Relaxed structures: P3m1 CuScS2(11-20) on Ibam Ba2ZnSb2(110)

3 cells of CuScS2(11-20) on 2 of Ba2ZnSb2(110), with [1-101] along [1-11]; the film is strained by −0.8% and −3.5% in the plane and +1.8% along its normal. The learned potential PET-MAD placed the film on the substrate, for up to three pairs of terminations. DFT then relaxed up to 6 Å on each side of the interface, with the rest of the substrate held and the rest of the film rigid, and the same atoms of each slab alone.

The interface (32 Ba, 36 Cu, 72 S, 32 Sb, 36 Sc and 16 Zn atoms), relaxed in r2SCAN+rVV10:
224
Lattice="3.4842 7.9499 0 -10.4526 7.9499 0 0 0 61.44" pbc="T T F"
Ba -0.002 1.152 6.956
Ba -3.487 9.102 6.956
Sb -6.969 9.081 7.517
Sb -0.001 9.081 7.517
Ba -3.485 4.507 8.586
Ba -6.969 12.457 8.586
Sb -0.003 3.837 8.928
Sb -3.487 11.787 8.928
Zn -1.806 1.827 9.583
Zn -8.652 9.776 9.583
Zn -5.291 9.777 9.583
Zn -1.683 9.776 9.583
Sb -3.485 7.713 10.123
Sb -6.97 15.663 10.123
Ba -6.969 7.015 10.489
Ba 0 7.015 10.489
Sb -6.969 10.506 11.59
Sb -0.001 10.506 11.59
Ba 0 2.603 12.309
Ba -3.484 10.553 12.309
Ba -3.484 5.77 13.161
Ba -6.968 13.72 13.161
Sb -6.968 5.804 13.918
Sb 0 5.804 13.918
Ba -6.968 9.227 14.919
Ba 0 9.227 14.919
Sb 0 0.645 15.337
Sb -3.484 8.595 15.337
Zn -5.226 6.529 15.947
Zn -1.742 6.529 15.947
Zn 1.742 6.529 15.947
Zn -5.226 14.479 15.947
Sb -3.484 4.463 16.556
Sb -6.968 12.413 16.556
Ba 0 3.832 16.975
Ba -3.484 11.782 16.975
Sb -6.968 7.254 17.975
Sb 0 7.254 17.975
Ba -3.484 7.289 18.732
Ba -6.968 15.239 18.732
Ba -6.968 10.455 19.584
Ba 0 10.455 19.584
Sb 0 2.54 20.341
Sb -3.484 10.49 20.341
Ba -6.968 5.962 21.341
Ba 0 5.962 21.341
Sb -3.484 5.331 21.76
Sb -6.968 13.28 21.76
Zn -1.742 3.265 22.369
Zn -8.71 11.215 22.369
Zn -5.226 11.215 22.369
Zn -1.742 11.215 22.369
Sb -6.968 9.149 22.979
Sb 0 9.149 22.979
Ba 0 0.567 23.397
Ba -3.484 8.517 23.397
Sb 0 3.99 24.398
Sb -3.484 11.94 24.398
Ba -3.484 4.024 25.155
Ba -6.968 11.974 25.155
Ba -6.968 7.191 26.006
Ba 0 7.191 26.006
Sb -3.524 7.165 26.776
Sb -6.939 15.183 26.792
Ba 0.025 2.751 27.797
Ba -3.498 10.612 27.84
Sb 0.021 10.075 27.952
Sb -6.957 9.982 28.296
Zn -1.736 7.843 28.694
Zn 1.768 7.946 28.71
Zn -5.215 7.779 28.801
Zn -8.707 7.874 28.797
Sb 0.044 5.921 29.365
Sb -7.06 5.8 29.487
Ba -3.394 5.178 30.14
Ba -7.095 13.212 30.068
Sb -3.294 8.581 30.75
Sb -0.052 0.918 30.887
Ba 0.035 9.103 31.103
Ba -6.889 8.527 31.488
Cu 2.524 7.805 33.126
S -2.548 3.208 33.19
S -7.066 13.667 33.205
S -5.787 5.149 33.316
Sc -0.124 2.649 33.385
S -8.073 10.508 33.429
S 0.076 7.568 33.564
Sc -2.486 8.064 33.624
S -4.883 8.552 33.708
Sc -4.708 13.384 33.71
Cu -3.744 4.807 34.048
Cu -6.14 10.149 34.419
S -0.481 0.971 35.218
S 0.21 4.43 35.239
Sc 0.473 9.47 35.19
Cu -2.705 11.899 35.217
Sc -7.766 12.304 35.237
Cu -8.647 9.276 35.272
S -2.011 9.802 35.319
S -2.812 6.303 35.397
Cu -0.54 6.511 35.43
Sc -5.366 6.823 35.368
S -7.871 7.187 35.359
S -5.044 11.721 35.458
Sc -0.143 2.899 37.215
S -2.628 3.144 37.173
S -5.734 5.023 37.248
Cu 2.381 7.95 37.196
S -8.064 10.367 37.22
S -7.29 13.814 37.232
Cu -3.461 5.199 37.297
S 0.104 7.703 37.25
Sc -2.441 8.187 37.273
S -4.935 8.489 37.271
Cu -5.801 10.529 37.267
Sc -4.806 13.511 37.301
S -0.5 1.077 39.124
S 0.284 4.524 39.124
S -2.822 6.376 39.124
Cu -0.546 6.58 39.125
Sc -5.367 6.881 39.125
S -7.846 7.174 39.124
Cu -8.675 9.23 39.125
Sc 0.44 9.531 39.125
S -2.039 9.823 39.124
S -5.145 11.676 39.124
Cu -2.868 11.88 39.125
Sc -7.69 12.181 39.125
Sc -0.141 2.907 41.021
S -2.62 3.199 41.02
S -5.726 5.051 41.02
Cu -3.449 5.255 41.021
S 0.081 7.701 41.02
Cu 2.358 7.905 41.021
Sc -2.463 8.207 41.021
S -4.943 8.498 41.02
S -8.049 10.351 41.02
Cu -5.772 10.555 41.021
Sc -4.786 13.506 41.021
S -7.265 13.798 41.02
S -0.5 1.077 42.915
S 0.284 4.524 42.915
S -2.822 6.376 42.915
Cu -0.546 6.58 42.916
Sc -5.367 6.881 42.917
S -7.846 7.174 42.915
Cu -8.675 9.23 42.916
Sc 0.44 9.531 42.917
S -2.039 9.823 42.915
S -5.145 11.676 42.915
Cu -2.868 11.88 42.916
Sc -7.69 12.181 42.917
Sc -0.141 2.907 44.812
S -2.62 3.199 44.811
S -5.726 5.051 44.811
Cu -3.449 5.255 44.812
S 0.081 7.701 44.811
Cu 2.358 7.905 44.812
Sc -2.463 8.207 44.812
S -4.943 8.498 44.811
S -8.049 10.351 44.811
Cu -5.772 10.555 44.812
Sc -4.786 13.506 44.812
S -7.265 13.798 44.811
S -0.5 1.077 46.707
S 0.284 4.524 46.707
S -2.822 6.376 46.707
Cu -0.546 6.58 46.708
Sc -5.367 6.881 46.708
S -7.846 7.174 46.707
Cu -8.675 9.23 46.708
Sc 0.44 9.531 46.708
S -2.039 9.823 46.707
S -5.145 11.676 46.707
Cu -2.868 11.88 46.708
Sc -7.69 12.181 46.708
Sc -0.141 2.907 48.604
S -2.62 3.199 48.602
S -5.726 5.051 48.602
Cu -3.449 5.255 48.603
S 0.081 7.701 48.602
Cu 2.358 7.905 48.603
Sc -2.463 8.207 48.604
S -4.943 8.498 48.602
S -8.049 10.351 48.602
Cu -5.772 10.555 48.603
Sc -4.786 13.506 48.604
S -7.265 13.798 48.602
Sc -5.364 6.866 50.432
Sc 0.443 9.516 50.432
Sc -7.687 12.166 50.432
S -0.501 1.098 50.481
S 0.279 4.495 50.524
S -2.824 6.398 50.481
Cu -0.547 6.552 50.471
S -7.851 7.145 50.524
Cu -8.676 9.202 50.471
S -2.044 9.795 50.524
S -5.146 11.698 50.481
Cu -2.869 11.852 50.471
S -2.6 3.258 52.287
S -4.923 8.558 52.287
S -7.245 13.858 52.287
S -5.71 5.007 52.385
Cu -3.386 5.33 52.44
S 0.097 7.657 52.385
Cu 2.421 7.98 52.44
S -8.032 10.307 52.385
Cu -5.709 10.63 52.44
Sc -0.112 2.965 52.591
Sc -2.435 8.265 52.591
Sc -4.758 13.565 52.591
Cu -0.827 6.098 53.752
Cu -8.957 8.748 53.752
Cu -3.15 11.398 53.752
Sc -5.333 6.888 53.967
Sc 0.474 9.538 53.967
Sc -7.656 12.188 53.967
S -0.618 1.153 54.365
S -2.941 6.452 54.365
S -5.264 11.752 54.365
S 0.458 4.503 54.507
S -7.671 7.153 54.507
S -1.864 9.803 54.507

The strained slab of P3m1 CuScS2(11-20) alone (36 Cu, 72 S and 36 Sc atoms), relaxed in r2SCAN+rVV10:
144
Lattice="3.4842 7.9499 0 -10.4526 7.9499 0 0 0 34.56" pbc="T T F"
S -2.446 3.179 6.65
S -4.769 8.478 6.652
S -7.092 13.778 6.651
S -5.837 5.13 6.779
S -0.03 7.78 6.779
S -8.159 10.43 6.779
Sc -0.098 2.907 7.176
Sc -2.421 8.207 7.176
Sc -4.743 13.507 7.176
Cu -3.735 4.789 7.388
Cu 2.072 7.438 7.388
Cu -6.058 10.088 7.389
Sc -5.333 6.939 8.577
Sc 0.474 9.59 8.575
Sc -7.656 12.24 8.575
Cu -0.48 6.656 8.692
Cu -8.611 9.306 8.693
Cu -2.804 11.955 8.692
S -0.478 1.036 8.757
S -2.8 6.336 8.757
S -5.123 11.636 8.757
S 0.297 4.583 8.853
S -7.833 7.233 8.853
S -2.026 9.883 8.854
S -2.62 3.182 10.622
S -4.943 8.482 10.622
S -7.266 13.782 10.622
Sc -0.132 2.887 10.716
S -5.722 5.07 10.655
Cu -3.447 5.243 10.675
S 0.086 7.72 10.655
Cu 2.36 7.894 10.674
Sc -2.454 8.187 10.716
S -8.044 10.37 10.655
Cu -5.77 10.543 10.674
Sc -4.778 13.487 10.716
S -0.495 1.082 12.539
S 0.288 4.529 12.539
S -2.817 6.382 12.539
Cu -0.541 6.585 12.54
Sc -5.362 6.887 12.54
S -7.841 7.179 12.539
Cu -8.671 9.235 12.54
Sc 0.445 9.537 12.54
S -2.034 9.829 12.539
S -5.14 11.682 12.539
Cu -2.864 11.885 12.54
Sc -7.685 12.187 12.54
Sc -0.136 2.912 14.436
S -2.615 3.204 14.435
S -5.721 5.057 14.435
Cu -3.444 5.26 14.436
S 0.086 7.707 14.435
Cu 2.363 7.91 14.436
Sc -2.459 8.212 14.436
S -4.938 8.504 14.435
S -8.044 10.357 14.435
Cu -5.767 10.56 14.436
Sc -4.781 13.512 14.436
S -7.261 13.804 14.435
S -0.495 1.082 16.331
S 0.288 4.529 16.331
S -2.817 6.382 16.331
Cu -0.541 6.585 16.332
Sc -5.362 6.887 16.332
S -7.841 7.179 16.331
Cu -8.671 9.235 16.332
Sc 0.445 9.537 16.332
S -2.034 9.829 16.331
S -5.14 11.682 16.331
Cu -2.864 11.885 16.332
Sc -7.685 12.187 16.332
Sc -0.136 2.912 18.227
S -2.615 3.204 18.226
S -5.721 5.057 18.226
Cu -3.444 5.26 18.227
S 0.086 7.707 18.226
Cu 2.363 7.91 18.227
Sc -2.459 8.212 18.227
S -4.938 8.504 18.226
S -8.044 10.357 18.226
Cu -5.767 10.56 18.227
Sc -4.781 13.512 18.227
S -7.261 13.804 18.226
S -0.495 1.082 20.122
S 0.288 4.529 20.122
S -2.817 6.382 20.122
Cu -0.541 6.585 20.123
Sc -5.362 6.887 20.123
S -7.841 7.179 20.122
Cu -8.671 9.235 20.123
Sc 0.445 9.537 20.123
S -2.034 9.829 20.122
S -5.14 11.682 20.122
Cu -2.864 11.885 20.123
Sc -7.685 12.187 20.123
Sc -0.136 2.912 22.019
S -2.615 3.204 22.017
S -5.721 5.057 22.017
Cu -3.444 5.26 22.019
S 0.086 7.707 22.017
Cu 2.363 7.91 22.019
Sc -2.459 8.212 22.019
S -4.938 8.504 22.017
S -8.044 10.357 22.017
Cu -5.767 10.56 22.019
Sc -4.781 13.512 22.019
S -7.261 13.804 22.017
Sc -5.359 6.872 23.848
Sc 0.448 9.521 23.848
Sc -7.682 12.171 23.848
S -0.496 1.104 23.896
S 0.283 4.5 23.94
S -2.819 6.404 23.896
Cu -0.542 6.558 23.886
S -7.846 7.15 23.94
Cu -8.672 9.207 23.886
S -2.039 9.8 23.94
S -5.142 11.704 23.896
Cu -2.865 11.857 23.886
S -2.595 3.264 25.702
S -4.918 8.564 25.702
S -7.241 13.864 25.702
S -5.705 5.013 25.801
S 0.102 7.663 25.801
S -8.028 10.313 25.801
Cu -3.381 5.336 25.855
Cu 2.426 7.986 25.855
Cu -5.704 10.636 25.855
Sc -0.107 2.971 26.006
Sc -2.43 8.271 26.006
Sc -4.753 13.571 26.006
Cu -0.822 6.104 27.167
Cu -8.952 8.754 27.167
Cu -3.145 11.404 27.167
Sc -5.328 6.893 27.383
Sc 0.479 9.543 27.383
Sc -7.651 12.193 27.383
S -0.613 1.158 27.78
S -2.936 6.458 27.78
S -5.259 11.758 27.78
S 0.463 4.508 27.922
S -7.667 7.159 27.922
S -1.86 9.809 27.922
